Relaxed structures: amorphous Zn68Sn25Al7 oxide

A learned potential made each cell by melting and quenching, and DFT then relaxed it at 0 K.

A cell of the glass, with its volume free (Al4O58Sn11Zn30), relaxed in r2SCAN+rVV10:
103
Lattice="10.7016 0 0 0 10.7016 0 0 0 10.7016" pbc="T T T"
O 6.548 6.227 0.045
O 3.151 0.294 0.124
Zn 4.529 2.884 0.317
O 0.655 3.929 0.294
Zn 10.186 8.321 0.437
O 1.327 8.724 0.398
O 8.85 0.67 0.48
Zn 7.376 1.841 0.504
Zn 1.706 5.858 0.466
Zn 4.723 6.747 0.508
O 8.818 4.416 0.715
O 5.5 1.233 0.794
O 4.408 8.563 1.124
Sn 6.911 4.67 1.348
O 8.601 8.149 1.435
Zn 10.56 0.528 1.491
O 4.858 4.71 1.47
Zn 7.801 9.956 1.453
O 2.875 2.764 1.639
Al 10.207 3.877 1.664
Zn 2.699 0.833 1.975
Zn 1.82 8.483 2.261
O 10.419 2.323 2.401
O 7.317 2.755 2.362
O 2.311 5.901 2.358
Zn 9.078 6.714 2.575
O 1.165 10.43 2.741
Zn 5.585 1.573 2.78
O 6.323 10.429 2.82
O 10.15 5.09 2.886
O 7.307 5.834 2.936
Zn 4.7 9.142 2.947
Sn 3.533 4.265 2.957
O 8.856 10.511 3.235
O 0.098 7.638 3.335
O 3.813 0.275 3.423
Zn 8.741 1.802 3.407
O 4.727 2.936 3.882
O 2.951 8.545 3.851
Zn 0.849 2.436 3.993
Sn 0.898 5.838 4.011
Zn 10.313 9.45 4.03
O 1.923 4.056 4.217
O 6.016 8.101 4.186
Al 6.337 6.347 4.298
Sn 7.27 9.7 4.401
O 4.675 5.613 4.467
Al 2.527 10.204 4.555
O 2.001 1.292 5.045
Zn 3.983 1.531 5.081
O 9.918 1.749 5.059
Zn 3.605 7.201 5.131
O 8.777 9.01 5.434
O 0.926 9.793 5.486
O 1.801 6.601 5.611
O 10.454 4.868 5.703
O 7.222 6.077 5.774
O 3.726 10.229 5.946
Zn 4.548 4.257 6.008
O 6.494 10.571 6.015
Zn 9.399 3.129 6.329
Zn 8.996 5.956 6.427
Zn 1.007 8.129 6.4
Sn 0.625 0.891 6.54
O 4.689 2.415 6.625
O 7.549 3.026 6.821
Al 1.152 4.462 6.865
O 4.387 7.579 6.911
Zn 6.388 1.532 6.954
O 2.885 4.553 6.965
O 9.957 7.51 7.037
O 0.494 2.802 7.197
Sn 5.046 9.561 7.25
Zn 6.144 6.667 7.282
Sn 8.722 9.054 7.476
O 9.723 0.132 7.678
O 6.793 8.47 7.766
O 5.512 4.931 7.921
O 2.029 0.539 7.988
Zn 3.652 1.645 8.072
O 1.524 8.4 8.317
O 0.646 5.271 8.354
O 5.362 0.51 8.474
Sn 7.174 3.976 8.549
O 8.459 5.505 8.45
Zn 3.216 7.378 8.51
Zn 3.642 4.67 8.718
Zn 0.078 7.191 8.807
O 8.989 2.941 9.123
O 3.94 9.156 9.057
Zn 9.623 1.097 9.407
O 9.183 8.511 9.377
O 3.35 2.934 9.498
Sn 9.951 4.661 9.647
Sn 1.911 9.988 9.588
O 3.266 6.131 9.989
O 0.655 0.812 10.337
O 6.465 3.399 10.338
Zn 7.569 7.767 10.309
Zn 1.804 2.414 10.534
O 6.811 9.541 10.502
Sn 4.981 10.161 10.549
O 10.6 6.403 10.621

A cell of the glass, with its volume free (Al2O55Sn11Zn30), relaxed in r2SCAN+rVV10:
98
Lattice="10.5465 0 0 0 10.5465 0 0 0 10.5465" pbc="T T T"
O 0.642 3.353 0.088
O 3.158 5.034 0.142
O 0.48 6.23 0.077
O 9.882 9.036 0.135
O 2.145 8.338 0.269
O 3.412 1.832 0.594
Zn 4.975 4.288 0.65
O 9.001 1.181 0.753
O 6.324 2.416 0.787
O 7.473 8.621 0.908
Zn 2.318 6.517 0.984
O 0.927 0.685 1.283
Zn 2.423 3.617 1.281
O 4.401 9.732 1.25
O 9.117 3.991 1.403
Sn 2.779 0.239 1.746
Sn 10.339 2.332 1.728
O 6.26 5.339 1.76
Sn 7.538 6.844 1.811
Zn 9.361 9.099 1.998
Zn 7.344 3.709 2.119
Zn 5.136 1.999 2.267
O 4.107 3.871 2.385
O 3.293 6.913 2.715
O 9.315 6.874 2.682
O 0.949 3.708 2.805
Zn 4.541 8.608 2.824
Zn 10.008 5.048 3.001
Zn 4.818 5.726 3.104
O 3.547 1.455 3.274
O 6.178 7.476 3.278
O 0.195 8.876 3.349
O 2.683 9.582 3.47
O 9.852 1.621 3.596
O 6.709 2.413 3.56
Zn 1.797 7.79 3.569
Zn 7.96 1.013 3.724
O 8.261 4.743 3.75
O 8.134 9.702 3.728
Zn 3.875 3.361 4.238
O 5.218 9.924 4.245
Zn 0.183 10.524 4.287
Zn 9.676 7.694 4.519
Zn 0.898 2.871 4.677
O 5.39 4.664 4.67
Sn 6.718 8.712 4.831
Sn 3.501 0.248 4.949
Sn 7.213 3.867 5.086
O 0.904 6.84 5.212
O 1.57 1.043 5.336
O 2.494 3.813 5.471
O 10.313 3.974 5.834
O 8.252 7.729 5.789
O 4.407 1.84 5.932
O 5.359 7.594 6.022
O 10.312 9.651 6.102
O 7.763 2.338 6.238
Zn 5.286 5.75 6.3
Zn 1.372 8.473 6.489
O 3.203 9.467 6.51
O 6.676 9.917 6.61
Zn 6.164 1.266 6.704
Sn 0.944 5.367 6.729
O 7.224 5.089 6.794
Al 3.337 3.142 6.919
Zn 0.493 0.644 6.993
Zn 8.643 9.407 7.154
O 4.618 4.282 7.304
Zn 9.291 3.177 7.37
Zn 8.481 6.513 7.369
Sn 5.232 8.73 7.656
O 1.511 7.074 7.824
O 2.13 4.31 7.951
O 9.869 5.203 8.09
O 2.971 1.897 8.202
Zn 6.453 3.849 8.194
Zn 2.762 10.505 8.155
O 10.429 1.814 8.301
O 9.349 7.99 8.452
O 6.08 1.9 8.597
O 6.876 8.122 8.712
O 1.056 9.861 8.667
Zn 3.661 5.409 8.828
O 4.353 7.314 8.874
O 4.496 10.094 8.95
Zn 1.442 2.791 9.022
O 8.233 10.455 9.068
O 8.327 3.393 9.214
Zn 6.403 6.501 9.522
Sn 0.63 7.942 9.496
Zn 4.461 1.527 9.585
O 5.61 4.868 9.551
Al 8.253 8.745 9.805
Zn 10.343 0.319 9.921
Sn 7.603 1.644 9.943
Sn 9.647 4.831 10.127
Zn 3.966 8.636 10.271
O 8.184 6.238 10.448

A cell of the glass, with its volume free (Al4O58Sn11Zn30), relaxed in r2SCAN+rVV10:
103
Lattice="10.8157 0 0 0 10.8157 0 0 0 10.8157" pbc="T T T"
Sn 3.783 3.145 0.138
Zn 0.206 3.26 0.096
O 3.634 1.033 0.274
Zn 3.26 6.536 0.345
Zn 1.686 0.976 0.657
Zn 0.451 6.296 0.653
Zn 5.029 0.011 1.014
O 2.016 3.021 1.103
O 7.757 3.95 1.205
Zn 6.126 7.587 1.304
O 10.47 4.395 1.486
O 10.531 7.866 1.476
Zn 8.764 8.551 1.541
Al 8.911 5.339 1.562
O 4.904 3.566 1.812
O 4.612 6.564 1.775
O 1.982 5.953 1.92
O 5.753 9.356 1.877
O 7.816 6.823 2.035
Sn 0.906 9.283 2.069
O 0.549 0.43 2.213
O 6.465 1.016 2.152
O 2.828 9.036 2.322
Sn 6.78 2.91 2.644
Zn 1.331 4.188 2.566
Al 4.837 5.108 2.642
O 8.636 10.012 2.794
Zn 9.708 0.98 3.023
Zn 2.937 7.096 3.13
O 6.433 4.891 3.454
O 9.542 5.776 3.454
Sn 6.661 10.103 3.462
O 8.634 2.524 3.556
O 0.375 8.582 3.943
O 3.82 5.119 4.074
Zn 3.308 9.728 4.079
O 6.551 8.107 4.198
O 0.78 3.4 4.308
Sn 7.661 6.429 4.254
Al 10.586 6.979 4.42
O 6.011 2.533 4.57
Zn 9.733 3.994 4.55
Zn 9.492 9.554 4.583
O 5.038 10.503 4.603
O 3.291 7.885 4.823
Zn 1.17 1.613 4.911
O 10.243 0.499 4.969
O 2.54 0.314 5.163
Zn 7.727 1.711 5.177
O 7.617 10.555 5.236
O 0.959 6.072 5.283
O 9.139 7.703 5.311
Sn 5.123 4.202 5.369
Zn 4.298 1.319 5.478
Zn 2.145 4.503 5.454
Zn 5.074 7.717 5.46
O 8.37 4.944 5.634
O 3.501 3.069 5.76
O 6.079 6.058 5.78
Zn 2.232 7.202 6.316
Zn 6.109 10.143 6.481
Al 9.95 0.811 6.721
O 8.7 2.023 6.758
Zn 1.908 10.432 6.838
O 0.783 1.389 6.982
O 4.776 8.756 7.08
O 5.92 3.847 7.207
O 3.008 5.525 7.169
Zn 9.08 8.48 7.192
O 5.486 1.058 7.27
Sn 7.363 5.383 7.372
O 1.476 8.59 7.445
O 9.821 10.207 7.792
Zn 7.139 2.279 7.863
O 7.267 9.181 7.95
O 8.851 6.695 8.058
Zn 4.507 4.733 8.345
Zn 1.267 2.366 8.509
O 5.917 6.197 8.549
O 2.874 10.566 8.548
O 8.063 4.071 8.752
Zn 1.971 5.397 8.789
Sn 5.525 8.136 8.796
O 3.125 2.636 8.938
Sn 4.365 1.037 8.964
Zn 9.716 5.031 9.037
O 0.555 4.151 9.094
Sn 2.172 8.78 9.319
O 7.965 1.361 9.518
Sn 7.507 10.291 9.632
Zn 10.454 10.62 9.677
O 5.516 10.365 9.794
O 5.5 2.602 9.935
O 1.5 6.929 9.925
Zn 8.536 7.448 9.869
O 3.907 8.031 9.963
O 0.336 1.534 10.093
O 3.616 4.957 10.092
Zn 7.349 3.111 10.341
O 6.815 8.156 10.364
O 9.072 9.427 10.491
O 9.35 5.993 10.74
O 1.2 9.786 10.755

A cell of the glass, with its volume free (Al2O55Sn11Zn30), relaxed in r2SCAN+rVV10:
98
Lattice="10.6141 0 0 0 10.6141 0 0 0 10.6141" pbc="T T T"
Zn 9.102 3.24 0.119
O 0.345 9.213 0.201
O 10.578 1.831 0.329
O 7.321 2.653 0.286
Sn 6.076 7.333 0.275
Zn 9.019 8.639 0.432
Zn 3.435 5.503 0.46
Zn 1.247 3.229 0.573
Zn 7.42 0.824 0.688
O 10.266 4.702 0.795
Sn 6.083 4.015 1.112
O 5.445 9.138 1.211
Zn 8.819 6.048 1.385
O 7.676 7.68 1.488
O 5.107 5.821 1.645
O 2.432 8.028 1.636
O 2.304 4.348 1.703
Zn 0.701 8.78 2.093
Zn 0.873 5.605 2.236
O 8.011 10.564 2.231
O 7.691 4.657 2.301
O 5.174 2.735 2.444
Zn 3.996 8.669 2.413
O 10.316 7.145 2.45
Zn 6.868 9.085 2.886
Zn 3.471 3.42 2.972
O 0.257 10.425 2.963
Zn 9.152 1.031 3.341
Zn 5.137 5.903 3.55
O 9.92 2.935 3.58
O 5.221 7.821 3.718
O 2.058 2.245 3.784
O 3.414 9.986 3.791
Zn 5.649 1.576 4.012
Sn 1.738 0.285 4.09
Sn 8.211 4.03 4.145
O 0.941 5.121 4.249
Zn 9.781 7.662 4.234
O 7.424 2.226 4.41
Al 0.801 3.349 4.417
O 3.833 4.728 4.402
O 5.96 10.287 4.45
O 7.919 8.308 4.583
O 8.948 5.9 4.788
Zn 2.538 6.025 4.818
O 6.431 5.074 4.886
O 9.251 0.39 5.26
Sn 4.538 9.004 5.293
O 2.975 7.664 5.542
Zn 7.554 9.969 5.537
O 0.235 8.521 5.604
O 4.601 2.204 5.677
Sn 7.203 6.774 5.658
O 1.553 0.431 6.038
Zn 4.974 4.156 5.996
O 8.986 3.666 6.112
Zn 10.307 5.218 6.069
Zn 8.332 1.854 6.239
O 1.13 3.281 6.169
Zn 2.702 2.143 6.283
O 5.651 7.76 6.511
Sn 10.332 10.14 6.695
Zn 1.457 7.647 6.855
O 4.333 10.245 6.893
O 7.12 0.523 7.108
O 7.656 6.048 7.428
Sn 5.324 1.387 7.506
O 0.39 6.149 7.538
O 8.65 9.164 7.509
O 6.261 3.242 7.637
O 4.221 5.105 7.609
Zn 7.969 4.167 7.73
Zn 0.207 2.939 7.846
O 9.914 1.233 7.946
Zn 4.319 7.073 7.873
O 3.434 1.864 8.132
Zn 2.79 10.275 8.052
O 2.724 8.137 8.204
O 0.856 9.826 8.335
Zn 8.388 7.433 8.492
Al 7.391 10.014 8.622
Zn 3.254 3.72 8.759
O 9.444 4.004 8.908
Zn 5.703 4.725 8.874
O 6.016 0.482 9.316
O 1.411 3.784 9.251
O 6.826 8.418 9.31
Sn 0.144 5.505 9.458
Sn 10.505 0.283 9.739
O 9.424 6.925 10.013
O 4.272 7.153 10.006
O 8.563 10.37 10
O 2.949 10.167 10.089
Sn 2.325 8.244 10.207
O 4.498 3.942 10.329
O 6.815 5.471 10.278
O 1.722 6.338 10.341
Zn 4.775 10.275 10.439

A cell of the glass, with its volume free (Al4O58Sn11Zn30), relaxed in r2SCAN+rVV10:
103
Lattice="10.7 0 0 0 10.7 0 0 0 10.7" pbc="T T T"
O 1.786 4.331 0.035
O 6.772 5.58 0.042
O 1.869 0.425 0.169
O 9.769 1.246 0.272
Sn 2.368 7.501 0.688
O 3.903 2.458 0.776
O 6.756 2.483 0.754
Sn 0.157 10.25 0.786
Zn 7.927 0.834 0.898
Zn 3.478 4.406 0.929
Sn 5.444 6.939 0.95
Sn 0.254 5.144 1.08
O 6.296 10.56 1.106
Zn 8.523 7.876 1.153
Zn 6.763 4.229 1.447
Zn 2.565 1.388 1.696
O 9.136 9.679 1.681
O 3.99 8.114 1.791
Zn 5.307 1.509 1.86
Zn 9.985 2.337 1.938
O 1.245 8.819 1.892
O 4.933 5.102 2.036
O 1.721 6.17 2.181
O 9.669 6.504 2.262
O 6.891 7.582 2.271
O 0.183 3.82 2.598
O 0.391 0.654 2.673
Zn 6.162 9.497 2.772
O 8.445 1.462 2.855
O 4.53 10.683 3.104
Zn 3.241 9.229 3.278
O 7.149 4.485 3.386
Zn 8.071 6.201 3.443
Sn 0.572 7.359 3.427
O 2.594 1.964 3.478
Sn 9.332 10.454 3.571
O 5.278 2.462 3.734
Zn 7.294 2.561 3.964
Zn 1.508 3.761 3.998
Sn 5.103 4.579 4.034
O 9.929 8.602 4.228
Al 1.225 1.035 4.31
O 7.538 9.723 4.269
O 3.114 4.646 4.392
O 2.262 7.96 4.411
Al 4.053 1.132 4.565
O 4.827 6.51 4.724
O 2.533 10.645 4.833
O 0.731 5.97 5.043
O 10.416 0.378 5.141
O 8.459 6.574 5.299
O 0.919 2.497 5.389
Sn 2.843 6.3 5.563
O 5.08 0.083 5.727
O 7.773 2.028 5.733
Zn 6.934 0.281 5.775
Sn 8.46 8.51 5.848
O 5.614 4.175 6.011
Zn 9.764 2.254 6.084
Zn 2.622 9.352 6.21
O 3.68 2.118 6.275
Zn 5.613 7.059 6.316
O 9.281 4.107 6.379
Sn 10.006 5.891 6.549
Zn 7.395 3.755 6.692
O 8.529 10.274 6.801
O 3.413 7.775 6.873
O 6.805 8.368 6.923
Zn 1.848 1.846 6.99
Al 4.21 3.658 6.96
O 10.178 8.187 7
O 3.009 4.942 7.122
Zn 10.496 10.394 7.129
Zn 4.712 0.617 7.49
O 1.708 10.542 7.558
O 9.853 1.529 7.997
O 0.686 6.103 8.04
O 5.569 6.381 8.118
O 8.773 6.288 8.235
Zn 8.148 0.84 8.252
O 7.272 3.644 8.625
O 1.596 2.706 8.688
O 4.569 3.283 8.692
O 6.383 0.64 8.769
Zn 1.824 4.714 8.755
Zn 4.067 7.428 8.774
Zn 7.108 7.629 8.765
Sn 10.27 7.624 9.012
O 3.805 0.278 9.151
Zn 5.693 4.861 9.151
Al 2.152 10.147 9.288
Zn 8.426 4.89 9.513
Zn 6.177 2.371 9.624
Zn 10.52 2.5 9.551
O 0.326 9.509 9.578
Zn 3.174 2.172 9.695
O 2.738 8.526 9.699
O 8.596 8.185 9.989
O 5.658 8.232 10.068
Zn 5.413 10.129 10.115
O 3.797 6.182 10.556
O 9.692 4.044 10.652
O 0.505 6.87 10.653

A cell of the glass, with its volume free (Al2O55Sn11Zn30), relaxed in r2SCAN+rVV10:
98
Lattice="10.6181 0 0 0 10.6181 0 0 0 10.6181" pbc="T T T"
O 1.568 2.156 0.099
Zn 4.173 4.67 0.096
Zn 6.261 2.374 0.186
Zn 2.345 9.577 0.154
Zn 8.335 0.471 0.415
O 2.211 5.067 0.382
O 9.876 7.468 0.362
Zn 7.876 7.932 0.791
O 6.405 0.504 0.851
O 4.53 3.015 0.903
Zn 9.422 5.529 0.979
O 2.515 7.728 0.963
Zn 0.416 1.135 1.237
O 7.347 3.555 1.329
O 5.069 5.859 1.296
Sn 3.272 1.655 1.532
Zn 0.676 7.474 1.738
O 4.942 8.99 1.706
O 1.985 0.11 1.921
O 9.333 1.106 1.973
O 8.001 6.253 2.136
Zn 1.778 4.727 2.333
Sn 4.046 7.318 2.322
Sn 6.483 4.992 2.439
O 7.659 9.092 2.442
O 0.137 5.723 2.474
O 2.02 2.849 2.655
Sn 5.983 10.372 2.742
Zn 8.228 2.513 2.765
Zn 9.302 9.993 2.909
O 0.304 8.843 3.085
O 4.318 0.895 3.197
O 3.064 5.785 3.347
Al 1.784 9.775 3.356
O 3.022 8.566 3.608
O 7.064 1.201 3.678
O 5.469 3.746 3.745
O 5.604 6.485 3.781
O 8.47 4.012 4.002
Zn 9.489 5.775 3.958
Zn 7.072 7.824 3.963
Zn 1.603 2.455 4.412
O 6.038 9.439 4.633
O 1.724 0.338 4.7
Sn 4.317 5.011 4.754
O 9.463 10.207 4.824
Zn 5.86 2.229 4.938
O 8.6 7.276 4.986
Zn 10.182 8.374 4.972
Zn 3.646 0.309 5.059
Zn 7.791 0.338 5.321
Zn 2.721 7.702 5.272
O 0.094 2.279 5.672
O 2.771 3.605 5.684
O 10.336 5.138 5.708
Sn 9.133 3.571 5.883
Zn 0.136 0.309 6.022
O 7.632 2.196 6.114
O 3.517 6.237 6.127
O 1.021 8.02 6.149
O 3.604 9.24 6.229
O 4.934 1.051 6.335
O 5.233 4.281 6.55
Sn 5.551 9.43 6.671
Zn 8.075 7.759 6.887
O 7.523 9.864 6.92
Zn 1.643 2.525 6.988
O 6.153 7.517 7.018
Zn 0.295 6.354 7.083
Zn 2.039 9.296 7.404
Zn 6.58 3.213 7.508
Sn 3.474 4.779 7.493
O 2.294 0.703 7.742
O 8.366 4.097 7.752
O 10.304 10.348 7.831
O 9.537 7.368 8.028
Zn 8.331 0.244 8.311
O 1.593 5.392 8.294
O 0.173 2.734 8.392
Sn 4.13 1.185 8.527
O 2.972 3.12 8.554
O 5.063 9.992 8.561
Zn 5.748 6.975 8.778
O 5.652 2.393 8.945
Zn 0.78 0.896 9.08
Al 9.18 3.252 9.055
O 4.207 5.817 9.086
O 1.662 8.381 9.067
Sn 10.186 8.711 9.364
O 8.374 1.787 9.517
Sn 1.27 3.878 9.727
Zn 2.438 6.744 9.785
O 8.415 9.571 9.863
O 9.941 4.258 10.293
O 6.361 7.79 10.287
Zn 5.578 9.556 10.427
O 3.664 0.439 10.456
O 0.43 10.218 10.498
